Relaxed structures: R-3m Bi(01-15) on C2/c MgGeO3(110)

2 cells of Bi(01-15) on 2 of MgGeO3(110), with [12-3-1] along [1-12]; the film is strained by +0.5% and −4.6% in the plane and +2.1% along its normal. The learned potential PET-MAD placed the film on the substrate, for up to three pairs of terminations. DFT then relaxed up to 6 Å on each side of the interface, with the rest of the substrate held and the rest of the film rigid, and the same atoms of each slab alone.

The interface (Bi24Ge24Mg24O72), relaxed in r2SCAN+rVV10:
144
Lattice="4.2784 6.4606 0 -6.0122 6.4606 0 0 0 46.08" pbc="T T F"
O -1.575 6.324 7.005
O 3.57 6.324 7.005
O -2.164 3.426 7.636
O -3.031 9.886 7.636
Mg -1.411 1.532 7.664
Mg -2.278 7.993 7.664
Ge -1.489 4.982 8.028
Ge -2.356 11.442 8.028
O -3.998 7.484 8.366
O 1.147 7.484 8.366
O 0.236 4.701 8.614
O -0.631 11.161 8.614
Mg 1.354 2.863 8.793
Mg 0.487 9.323 8.793
O -0.392 1.97 9.299
O -1.259 8.431 9.299
Ge -4.068 6.108 9.39
Ge 1.077 6.108 9.39
O -2.378 5.46 9.59
O 2.767 5.461 9.59
O -3.716 9.283 10.606
O 1.429 9.283 10.606
Ge -1.157 2.24 10.802
Ge -2.024 8.701 10.802
O -4.782 6.398 10.924
O 0.363 6.398 10.924
O -0.29 3.661 11.481
Mg -1.334 5.563 11.548
O -1.157 10.121 11.481
Mg -2.201 12.023 11.548
O -2.126 7.452 12
O 3.02 7.452 12
Ge 1.398 3.405 12.052
Ge 0.531 9.865 12.052
O -2.995 4.865 12.463
O 2.15 4.865 12.463
Mg -3.887 6.662 12.759
Mg 1.258 6.662 12.759
O 1.306 2.096 13.186
O 0.439 8.557 13.186
O -0.495 5.879 13.512
O -1.362 12.339 13.512
Mg -0.448 1.313 13.939
Mg -1.314 7.774 13.939
O -1.339 3.11 14.236
O -2.206 9.57 14.236
Ge -0.589 4.582 14.671
O -3.068 6.976 14.676
O 2.077 6.976 14.676
Ge -1.456 11.042 14.671
Mg -3.887 8.858 15.089
Mg 1.258 8.858 15.089
O 1.113 4.308 15.227
O 0.246 10.769 15.227
O 0.444 1.504 15.749
O -0.423 7.965 15.749
Ge -3.162 5.743 15.903
Ge 1.983 5.743 15.903
O -1.46 5.173 16.144
O -2.327 11.633 16.144
O -2.007 2.424 17.004
O -2.874 8.884 17.004
Ge -0.305 1.853 17.244
Ge -1.172 8.314 17.244
O -3.912 6.092 17.398
O 1.233 6.092 17.398
O 0.565 3.288 17.921
O -0.302 9.749 17.921
Mg -0.447 5.199 18.059
Mg -1.314 11.659 18.059
O -0.4 0.62 18.471
O -1.266 7.081 18.471
Ge -3.745 9.475 18.476
Ge 1.4 9.475 18.476
O -2.128 4.487 18.912
O -2.995 10.947 18.912
Mg -3.02 6.283 19.209
Mg 2.125 6.283 19.209
O -3.839 8.178 19.635
O 1.306 8.178 19.635
O -4.774 5.5 19.962
O 0.372 5.5 19.962
Mg 0.419 0.935 20.388
Mg -0.447 7.395 20.388
O -0.492 2.719 20.642
O -1.358 9.183 20.651
Ge 0.265 4.178 21.079
O 2.934 6.593 21.149
Ge -0.601 10.643 21.087
O -2.211 6.598 21.151
Mg -3.009 8.487 21.583
Mg 2.132 8.482 21.574
O -3.194 3.926 21.676
O 1.949 3.924 21.678
O -4.701 7.642 22.21
O 0.437 7.643 22.217
Ge -2.319 5.348 22.349
Ge 2.831 5.344 22.349
O -0.627 4.754 22.533
O -1.489 11.218 22.546
O -1.107 2.1 23.502
O -1.982 8.569 23.537
Ge 0.593 1.481 23.736
Ge -0.293 7.931 23.742
O -3.06 5.625 23.866
O 2.08 5.629 23.861
Mg 0.333 4.749 24.338
Mg -0.528 11.213 24.378
O 1.432 2.891 24.509
O 0.556 9.351 24.5
O -5.49 6.591 24.795
O -0.353 6.575 24.795
Ge -1.997 2.615 25.031
Ge -2.856 9.072 25.097
O -1.252 4.122 25.45
Mg 3.098 6.032 25.526
Mg -2.067 6.05 25.549
O -2.157 10.614 25.479
O 2.345 7.74 26.096
O -2.769 7.768 26.174
Bi 0.042 1.999 28.107
Bi -3.274 4.981 28.129
Bi -1.835 11.992 28.891
Bi 1.417 8.581 28.961
Bi -2.174 8.758 29.98
Bi 0.787 5.437 30.101
Bi -2.131 5.874 30.788
Bi 0.98 2.573 30.917
Bi -2.469 2.75 32.001
Bi -5.509 5.942 32.071
Bi -1.14 9.453 32.742
Bi 1.85 6.281 32.829
Bi 1.627 3.133 34.303
Bi -1.379 6.363 34.303
Bi -1.291 3.438 35.125
Bi -4.297 6.668 35.125
Bi 2.558 6.759 36.302
Bi -0.448 9.989 36.302
Bi -0.346 7.079 37.056
Bi -3.352 10.309 37.056
Bi -0.807 3.891 38.255
Bi -3.813 7.121 38.255
Bi -0.689 0.978 39.069
Bi -3.695 4.209 39.069

The strained slab of R-3m Bi(01-15) alone (Bi24), relaxed in r2SCAN+rVV10:
24
Lattice="4.2784 6.4606 0 -6.0122 6.4606 0 0 0 24" pbc="T T F"
Bi -0.078 1.899 6.488
Bi -3.084 5.129 6.488
Bi 1.327 8.699 7.358
Bi -1.679 11.929 7.358
Bi 0.832 5.492 8.498
Bi -2.175 8.722 8.498
Bi 0.928 2.606 9.248
Bi -2.078 5.837 9.248
Bi -2.469 2.722 10.46
Bi -5.475 5.952 10.46
Bi 1.873 6.248 11.233
Bi -1.133 9.478 11.233
Bi 1.644 3.078 12.732
Bi -1.362 6.308 12.732
Bi -1.274 3.382 13.554
Bi -4.28 6.613 13.554
Bi 2.575 6.704 14.731
Bi -0.431 9.934 14.731
Bi -0.329 7.023 15.485
Bi -3.335 10.254 15.485
Bi -0.79 3.836 16.684
Bi -3.796 7.066 16.684
Bi -0.672 0.923 17.498
Bi -3.678 4.153 17.498
